Relaxed structures: I4/mcm Pt3Ge(101) on Fd-3m LaMg2(111)

4 cells of Pt3Ge(101) on 3 of LaMg2(111), with [11-1] along [1-21]; the film is strained by −2.8% and −4.2% in the plane and +5.2% along its normal. The learned potential PET-MAD placed the film on the substrate, for up to three pairs of terminations. DFT then relaxed up to 6 Å on each side of the interface, with the rest of the substrate held and the rest of the film rigid, and the same atoms of each slab alone.

The interface (24 Ge, 18 La, 36 Mg and 72 Pt atoms), relaxed in r2SCAN+rVV10:
150
Lattice="0 10.7273 0 -9.2902 -5.3637 0 0 0 40.96" pbc="T T F"
Mg -7.761 -2.685 6.692
Mg -4.653 -2.683 6.694
Mg -3.108 -0.012 6.697
Mg -7.749 2.681 6.694
Mg -4.665 2.679 6.692
Mg -1.556 2.681 6.694
Mg -6.205 5.352 6.697
Mg -0.012 5.352 6.697
Mg -1.568 8.043 6.692
La -6.208 -0.005 8.485
La -0.014 -0.005 8.485
La -3.111 5.359 8.485
Mg -6.199 3.571 9.141
Mg -0.005 3.571 9.141
Mg -3.102 8.935 9.141
La -6.199 -3.573 9.693
La -3.103 1.791 9.693
La -0.006 7.154 9.693
Mg -7.742 -0.894 11.616
Mg -4.645 -0.894 11.616
Mg -1.548 -0.894 11.616
Mg -6.193 1.788 11.616
Mg 0 1.788 11.616
Mg -7.742 4.47 11.616
Mg -4.645 4.47 11.616
Mg -1.548 4.47 11.616
Mg -3.097 7.152 11.616
La -6.193 -3.576 13.512
La -3.097 1.788 13.512
La 0 7.152 13.512
Mg -6.193 0 14.145
Mg 0 0 14.145
Mg -3.097 5.364 14.145
La -0.04 3.594 14.747
La -3.087 -1.757 14.754
La -6.199 3.554 14.772
Mg -7.757 -4.454 16.632
Mg -7.717 0.889 16.599
Mg -1.539 6.242 16.585
Mg -4.621 6.284 16.634
Mg -0.049 8.953 16.577
Mg -6.184 -1.777 16.669
Mg -3.066 3.542 16.697
Mg -4.629 0.915 16.815
Mg -1.605 0.892 16.756
La -9.114 -2.002 18.838
La -6.144 3.818 18.768
Mg -9.284 1.765 18.944
La -3.269 8.819 18.908
Mg -6.143 -3.456 19.161
La -0.27 10.504 19.84
Mg -3.184 1.755 19.856
La -2.669 5.227 19.859
La -6.37 0.222 20.056
Pt -7.868 2.671 20.956
Pt -7.82 -3.623 21.167
Pt -9.124 0.213 21.163
Pt -5.02 3.193 21.203
Pt -5.204 6.028 21.221
Pt -1.255 7.839 21.174
Pt -2.807 -0.762 21.444
Pt -1.046 3.108 21.48
Pt -5.467 -2.013 21.691
Ge -7.099 4.716 21.993
Ge -3.355 7.269 22.309
Pt -4.839 0.745 22.362
Ge -7.919 -1.534 22.453
Ge -2.37 1.403 22.565
Pt -3.133 4.684 22.561
Pt -0.163 -0.031 22.702
Ge -9.105 1.445 23.568
Pt -6.6 2.707 23.551
Ge -4.542 -1.071 24.121
Pt -7.061 0.173 24.128
Pt -7.031 5.367 24.335
Pt -2.514 8.333 24.354
Pt -6.485 -2.582 24.457
Pt -2.372 2.984 24.472
Ge -4.711 3.898 24.522
Pt -4.426 6.373 24.489
Pt -1.717 5.691 24.605
Ge -8.971 -3.968 24.739
Pt -9.05 -1.58 24.651
Pt -1.916 0.223 24.726
Pt -9.07 3.557 24.743
Pt -4.542 1.371 25.008
Pt -5.585 -0.817 26.517
Pt -5.681 4.727 26.693
Pt -0.95 7.287 26.68
Pt -8.092 0.249 26.828
Pt -1.064 2.07 26.758
Ge -5.604 7.144 26.78
Ge -0.975 4.492 26.912
Pt -8.251 5.62 26.983
Pt -3.474 8.294 27.006
Ge -1.033 9.681 26.982
Pt -7.739 -2.448 27.091
Pt -3.094 0.234 27.091
Ge -5.773 1.586 27.109
Pt -7.739 2.915 27.091
Pt -3.621 2.965 27.068
Pt -3.094 5.597 27.091
Pt -5.556 -2.208 29.141
Pt -0.911 0.473 29.141
Pt -5.556 3.155 29.141
Pt -0.911 5.837 29.141
Ge -7.614 -0.962 29.181
Pt -5.121 0.45 29.233
Ge -2.969 1.719 29.181
Pt -0.476 3.132 29.233
Ge -7.614 4.401 29.181
Pt -5.121 5.813 29.233
Ge -2.969 7.083 29.181
Pt -0.476 8.495 29.233
Pt -7.661 -3.919 29.619
Pt -3.016 -1.237 29.619
Pt -7.661 1.445 29.619
Pt -3.016 4.127 29.619
Pt -8.697 -0.642 31.368
Pt -4.052 2.04 31.368
Pt -8.697 4.722 31.368
Pt -4.052 7.404 31.368
Pt -6.6 -2.348 31.679
Pt -1.954 0.334 31.679
Pt -6.6 3.015 31.679
Pt -1.954 5.697 31.679
Ge -8.7 -3.623 31.938
Ge -4.055 -0.942 31.938
Pt -6.095 0.333 31.857
Ge -8.7 1.74 31.938
Pt -1.45 3.015 31.857
Ge -4.055 4.422 31.938
Pt -6.095 5.697 31.857
Pt -1.45 8.379 31.857
Pt -8.485 -2.183 33.968
Pt -8.014 0.468 33.98
Pt -3.84 0.498 33.968
Pt -3.369 3.15 33.98
Pt -8.485 3.18 33.968
Pt -8.014 5.832 33.98
Pt -3.84 5.862 33.968
Pt -3.369 8.514 33.98
Pt -5.924 -1.324 34.153
Pt -1.279 1.358 34.153
Pt -5.924 4.04 34.153
Pt -1.279 6.722 34.153
Ge -5.928 1.652 34.319
Ge -1.283 4.334 34.319
Ge -5.928 7.015 34.319
Ge -1.283 9.697 34.319

The strained slab of I4/mcm Pt3Ge(101) alone (24 Ge and 72 Pt atoms), relaxed in r2SCAN+rVV10:
96
Lattice="0 10.7273 0 -9.2902 -5.3637 0 0 0 25.6" pbc="T T F"
Ge -7.426 -1.013 6.581
Ge -2.78 1.669 6.618
Ge -7.43 4.357 6.633
Ge -2.785 7.039 6.592
Pt -7.452 -3.401 6.771
Pt -2.812 -0.721 6.782
Pt -7.454 1.966 6.785
Pt -2.803 4.65 6.772
Pt -4.871 -2.524 6.912
Pt -5.36 0.195 6.893
Pt -0.226 0.159 6.93
Pt -4.863 2.839 6.912
Pt -0.706 2.878 6.881
Pt -0.217 5.521 6.898
Pt -5.349 5.559 6.876
Pt -0.714 8.239 6.894
Ge -9.219 -3.718 8.931
Ge -4.587 -1.059 8.93
Ge -9.228 1.613 8.922
Ge -4.569 4.319 8.918
Pt -7.171 0.374 9.118
Pt -2.522 3.051 9.105
Pt -7.175 5.73 9.095
Pt -2.535 8.417 9.111
Pt -6.695 -2.323 9.224
Pt -2.03 0.356 9.218
Pt -6.67 3.041 9.219
Pt -2.048 5.725 9.224
Pt -9.236 -1.331 9.513
Pt -4.574 1.329 9.51
Pt -9.223 4.001 9.51
Pt -4.595 6.703 9.512
Pt -5.638 -0.749 11.306
Pt -0.986 1.929 11.301
Pt -5.632 4.612 11.299
Pt -0.993 7.298 11.305
Pt -8.182 0.256 11.696
Ge -5.68 1.66 11.698
Pt -3.532 2.936 11.688
Ge -1.04 4.334 11.71
Pt -8.177 5.617 11.685
Ge -5.685 7.016 11.71
Pt -3.537 8.301 11.693
Ge -1.035 9.705 11.698
Pt -7.731 -2.463 11.754
Pt -3.086 0.219 11.754
Pt -7.731 2.901 11.754
Pt -3.086 5.583 11.754
Pt -5.548 -2.223 13.804
Ge -7.606 -0.977 13.844
Pt -0.903 0.459 13.804
Ge -2.961 1.705 13.844
Pt -5.548 3.141 13.804
Ge -7.606 4.387 13.844
Pt -0.903 5.823 13.804
Ge -2.961 7.069 13.844
Pt -5.113 0.435 13.896
Pt -0.468 3.117 13.896
Pt -5.113 5.799 13.896
Pt -0.468 8.481 13.896
Pt -7.653 -3.933 14.282
Pt -3.008 -1.252 14.282
Pt -7.653 1.43 14.282
Pt -3.008 4.112 14.282
Pt -8.689 -0.656 16.031
Pt -4.044 2.026 16.031
Pt -8.689 4.708 16.031
Pt -4.044 7.389 16.031
Pt -6.592 -2.363 16.342
Pt -1.946 0.319 16.342
Pt -6.592 3.001 16.342
Pt -1.946 5.683 16.342
Pt -6.087 0.319 16.52
Pt -1.442 3.001 16.52
Pt -6.087 5.682 16.52
Pt -1.442 8.364 16.52
Ge -8.692 -3.638 16.601
Ge -4.047 -0.956 16.601
Ge -8.692 1.726 16.601
Ge -4.047 4.408 16.601
Pt -8.477 -2.198 18.631
Pt -8.005 0.454 18.643
Pt -3.832 0.484 18.631
Pt -3.361 3.135 18.643
Pt -8.477 3.166 18.631
Pt -8.005 5.817 18.643
Pt -3.832 5.848 18.631
Pt -3.361 8.499 18.643
Pt -5.916 -1.338 18.816
Pt -1.271 1.344 18.816
Pt -5.916 4.026 18.816
Pt -1.271 6.707 18.816
Ge -5.92 1.637 18.982
Ge -1.275 4.319 18.982
Ge -5.92 7.001 18.982
Ge -1.275 9.683 18.982

The interface (24 Ge, 18 La, 36 Mg and 72 Pt atoms), relaxed in r2SCAN+rVV10:
150
Lattice="0 10.7273 0 -9.2902 -5.3637 0 0 0 40.32" pbc="T T F"
La -6.202 -0.009 6.506
La -3.106 5.355 6.506
La -0.009 10.718 6.506
Mg -6.2 3.571 6.83
Mg -0.007 3.571 6.83
Mg -3.103 8.934 6.83
La -6.191 -3.574 7.601
La -9.288 1.789 7.601
La -3.094 1.789 7.601
Mg -9.289 -3.576 9.443
Mg -7.743 -0.895 9.444
Mg -4.647 -0.898 9.448
Mg -1.55 -0.895 9.444
Mg -6.192 1.787 9.443
Mg -7.744 4.466 9.448
Mg -4.646 4.468 9.444
Mg -1.55 4.466 9.448
Mg -3.095 7.151 9.443
La -6.193 -3.576 11.327
La -3.097 1.788 11.327
La 0 7.152 11.327
Mg -6.193 0 11.96
Mg 0 0 11.96
Mg -3.097 5.364 11.96
La -3.097 -1.788 12.592
La -6.193 3.576 12.592
La 0 3.576 12.592
Mg -7.742 -4.47 14.488
Mg -6.193 -1.788 14.488
Mg -7.742 0.894 14.488
Mg -4.645 0.894 14.488
Mg -1.548 0.894 14.488
Mg -3.097 3.576 14.488
Mg -4.645 6.258 14.488
Mg -1.548 6.258 14.488
Mg 0 8.939 14.488
La -6.189 3.586 16.286
La -0.008 3.552 16.291
La -3.054 8.929 16.305
Mg -3.028 1.814 16.971
Mg -6.186 7.067 16.976
Mg -0.043 7.183 16.976
La -6.178 -0.019 17.409
La -9.275 5.369 18.263
La -3.082 5.354 18.422
Mg -7.661 -2.531 19.34
Mg -4.685 -2.545 19.323
Mg -9.111 -0.027 19.329
Mg -4.726 2.53 19.307
Mg -3.256 -0.038 19.367
Mg -7.62 2.53 19.361
Mg -1.586 8.103 19.623
Mg -1.46 2.688 19.658
Mg -6.199 5.284 19.652
Pt -8.252 -4.232 21.176
Pt -1.462 0.308 21.174
Pt -8.806 3.882 21.193
Pt -3.575 3.894 21.195
Pt -1.557 5.708 21.235
Pt -4.171 6.514 21.281
Pt -6.177 -2.38 21.53
Pt -8.851 -1.529 21.545
Pt -6.14 3.044 21.535
Pt -3.557 -1.547 21.573
Pt -8.255 1.16 21.581
Pt -4.021 1.245 21.581
Ge -6.13 0.035 21.88
Ge -1.676 2.611 22.243
Ge -6.289 5.426 22.237
Ge -1.47 8.022 22.197
Ge -3.054 5.485 23.609
Ge -7.656 -2.557 23.699
Ge -3.056 -0.012 23.73
Ge -7.667 2.725 23.682
Pt -5.613 1.517 24.005
Pt -1.016 4.259 24.02
Pt -5.595 6.909 24.049
Pt -0.933 9.632 23.996
Pt -5.148 -1.194 24.066
Pt -0.349 1.487 24.051
Pt -5.005 4.146 24.081
Pt -0.438 6.869 24.117
Pt -3.01 7.822 24.344
Pt -7.692 -0.215 24.355
Pt -2.976 2.352 24.374
Pt -7.611 5.059 24.363
Pt -8.742 -2.264 26.163
Pt -4.103 0.406 26.163
Pt -8.745 3.109 26.193
Pt -4.092 5.778 26.17
Pt -6.18 -1.326 26.642
Ge -8.779 0.109 26.631
Pt -6.664 1.389 26.559
Pt -1.535 1.356 26.642
Ge -4.144 2.793 26.633
Pt -6.18 4.038 26.642
Pt -2.027 4.062 26.562
Ge -8.787 5.485 26.634
Pt -6.672 6.742 26.576
Pt -1.535 6.72 26.642
Ge -4.139 8.154 26.634
Pt -2.025 9.428 26.565
Pt -8.643 -3.768 28.691
Pt -3.998 -1.086 28.691
Ge -6.056 0.16 28.732
Pt -8.643 1.596 28.691
Ge -1.411 2.842 28.732
Pt -3.998 4.278 28.691
Ge -6.056 5.524 28.732
Ge -1.411 8.206 28.732
Pt -8.208 -1.109 28.784
Pt -3.563 1.572 28.784
Pt -8.208 4.254 28.784
Pt -3.563 6.936 28.784
Pt -6.103 -2.796 29.17
Pt -1.458 -0.114 29.17
Pt -6.103 2.567 29.17
Pt -1.458 5.249 29.17
Pt -7.139 0.481 30.919
Pt -2.494 3.163 30.919
Pt -7.139 5.845 30.919
Pt -2.494 8.527 30.919
Pt -5.041 -1.226 31.23
Pt -0.396 1.456 31.23
Pt -5.041 4.138 31.23
Pt -0.396 6.82 31.23
Pt -9.182 -1.226 31.407
Pt -4.537 1.456 31.407
Pt -9.182 4.138 31.407
Pt -4.537 6.819 31.407
Ge -7.142 -2.501 31.488
Ge -2.497 0.181 31.488
Ge -7.142 2.863 31.488
Ge -2.497 5.545 31.488
Pt -6.927 -1.061 33.519
Pt -6.455 1.591 33.531
Pt -2.281 1.621 33.519
Pt -6.927 4.303 33.519
Pt -1.81 4.273 33.531
Pt -6.455 6.954 33.531
Pt -2.281 6.985 33.519
Pt -1.81 9.636 33.531
Pt -9.011 -2.883 33.704
Pt -4.366 -0.201 33.704
Pt -9.011 2.481 33.704
Pt -4.366 5.163 33.704
Ge -9.015 0.093 33.869
Ge -4.37 2.774 33.869
Ge -9.015 5.456 33.869
Ge -4.37 8.138 33.869
